Relaxed structures from a DFT study of NH2 adsorbed on Ir(111) precovered with 1.9 (MeCp) per nm²

They can include metastable forms and reference structures, such as a clean host or a free molecule. Learned potentials proposed many of the starting structures, and made any amorphous part.

A slab (C18H21Ir150), relaxed in rev-vdW-DF2 with the first 100 atoms held:
189
Lattice="13.643 0 0 -6.8215 11.8152 0 0 0 27.5" pbc="T T F"
Ir 1.364 0.788 6
Ir 4.093 0.788 6
Ir 6.821 0.788 6
Ir 9.55 0.788 6
Ir 12.279 0.788 6
Ir 0 3.151 6
Ir 2.729 3.151 6
Ir 5.457 3.151 6
Ir 8.186 3.151 6
Ir 10.914 3.151 6
Ir -1.364 5.514 6
Ir 1.364 5.514 6
Ir 4.093 5.514 6
Ir 6.822 5.514 6
Ir 9.55 5.514 6
Ir -2.729 7.877 6
Ir 0 7.877 6
Ir 2.729 7.877 6
Ir 5.457 7.877 6
Ir 8.186 7.877 6
Ir -4.093 10.24 6
Ir -1.364 10.24 6
Ir 1.364 10.24 6
Ir 4.093 10.24 6
Ir 6.822 10.24 6
Ir 0 0 8.228
Ir 2.729 0 8.228
Ir 5.457 0 8.228
Ir 8.186 0 8.228
Ir 10.914 0 8.228
Ir -1.364 2.363 8.228
Ir 1.364 2.363 8.228
Ir 4.093 2.363 8.228
Ir 6.822 2.363 8.228
Ir 9.55 2.363 8.228
Ir -2.729 4.726 8.228
Ir 0 4.726 8.228
Ir 2.729 4.726 8.228
Ir 5.457 4.726 8.228
Ir 8.186 4.726 8.228
Ir -4.093 7.089 8.228
Ir -1.364 7.089 8.228
Ir 1.364 7.089 8.228
Ir 4.093 7.089 8.228
Ir 6.821 7.089 8.228
Ir -5.457 9.452 8.228
Ir -2.729 9.452 8.228
Ir 0 9.452 8.228
Ir 2.729 9.452 8.228
Ir 5.457 9.452 8.228
Ir 0 1.575 10.456
Ir 2.729 1.575 10.456
Ir 5.457 1.575 10.456
Ir 8.186 1.575 10.456
Ir 10.914 1.575 10.456
Ir -1.364 3.938 10.456
Ir 1.364 3.938 10.456
Ir 4.093 3.938 10.456
Ir 6.822 3.938 10.456
Ir 9.55 3.938 10.456
Ir -2.729 6.301 10.456
Ir 0 6.301 10.456
Ir 2.729 6.301 10.456
Ir 5.457 6.301 10.456
Ir 8.186 6.301 10.456
Ir -4.093 8.665 10.456
Ir -1.364 8.665 10.456
Ir 1.364 8.665 10.456
Ir 4.093 8.665 10.456
Ir 6.821 8.665 10.456
Ir -5.457 11.027 10.456
Ir -2.729 11.027 10.456
Ir 0 11.027 10.456
Ir 2.729 11.027 10.456
Ir 5.457 11.027 10.456
Ir 1.364 0.788 12.684
Ir 4.093 0.788 12.684
Ir 6.821 0.788 12.684
Ir 9.55 0.788 12.684
Ir 12.279 0.788 12.684
Ir 0 3.151 12.684
Ir 2.729 3.151 12.684
Ir 5.457 3.151 12.684
Ir 8.186 3.151 12.684
Ir 10.914 3.151 12.684
Ir -1.364 5.514 12.684
Ir 1.364 5.514 12.684
Ir 4.093 5.514 12.684
Ir 6.822 5.514 12.684
Ir 9.55 5.514 12.684
Ir -2.729 7.877 12.684
Ir 0 7.877 12.684
Ir 2.729 7.877 12.684
Ir 5.457 7.877 12.684
Ir 8.186 7.877 12.684
Ir -4.093 10.24 12.684
Ir -1.364 10.24 12.684
Ir 1.364 10.24 12.684
Ir 4.093 10.24 12.684
Ir 6.822 10.24 12.684
Ir 2.723 0.014 14.913
Ir 5.454 0.005 14.896
Ir -1.361 2.363 14.893
Ir 1.379 2.353 14.91
Ir 4.088 2.364 14.911
Ir 6.809 2.36 14.898
Ir 9.551 2.363 14.892
Ir -2.731 4.745 14.912
Ir -0.001 4.735 14.906
Ir 2.741 4.717 14.909
Ir 5.441 4.727 14.919
Ir 8.184 4.73 14.893
Ir -4.081 7.086 14.9
Ir -1.369 7.092 14.911
Ir 1.359 7.086 14.901
Ir 4.095 7.099 14.905
Ir 6.821 7.106 14.908
Ir -2.718 9.448 14.909
Ir -0.019 9.447 14.914
Ir 2.736 9.438 14.918
Ir 5.456 9.448 14.915
Ir 8.171 9.437 14.922
Ir 1.364 11.812 14.892
Ir 4.101 11.806 14.901
Ir 6.821 11.808 14.897
Ir 1.335 3.948 17.047
Ir -4.108 8.669 17.045
Ir -2.727 11.018 17.049
Ir -0.025 1.579 17.072
Ir 5.484 1.562 17.146
Ir 8.194 1.574 17.076
Ir 10.909 1.583 17.078
Ir -1.368 3.898 17.054
Ir 9.53 3.924 17.08
Ir 6.855 3.954 17.054
Ir 2.713 6.305 17.06
Ir 5.465 6.288 17.054
Ir 8.186 6.283 17.062
Ir 1.373 8.673 17.057
Ir -5.448 11.036 17.053
Ir 0.008 11.048 17.071
Ir 2.699 11.056 17.053
Ir 0.023 6.285 17.157
Ir 5.457 11.056 17.154
Ir 2.709 1.561 17.275
Ir 4.104 3.962 17.268
Ir -2.747 6.274 17.268
Ir -1.361 8.694 17.275
Ir 4.058 8.663 17.259
Ir 6.847 8.671 17.313
C 5.005 1.833 19.208
C -0.477 6.578 19.212
C 5.429 10.453 19.201
C 3.608 1.278 19.258
C 2.647 2.348 19.312
C 4.803 3.321 19.256
C 3.401 3.634 19.311
C -1.87 6.01 19.257
C -2.839 7.072 19.308
C -0.692 8.066 19.258
C 4.652 8.188 19.303
C 6.14 8.171 19.327
C -2.099 8.365 19.308
C 6.613 9.533 19.336
C 4.23 9.562 19.26
H 3.274 9.918 19.647
H 3.43 0.284 19.674
H 5.585 3.97 19.659
H -2.047 5.013 19.665
H 4.065 7.377 19.737
H 0.077 8.722 19.674
H -5.446 10.951 19.728
H 1.655 2.264 19.761
H 2.99 4.536 19.764
H -3.83 6.973 19.752
H 6.691 7.343 19.779
H -2.517 9.267 19.758
H 5.422 11.345 19.842
H 6.104 0.162 20.044
H 6.998 1.695 20.051
H 0.604 4.921 20.088
H 1.504 6.461 20.077
H -5.006 9.253 20.054
C 7.82 9.985 20.109
C 6.002 1.249 20.19
C 0.508 6.01 20.214
H 5.673 1.436 21.23
H 0.171 6.214 21.248
H 7.537 10.127 21.169
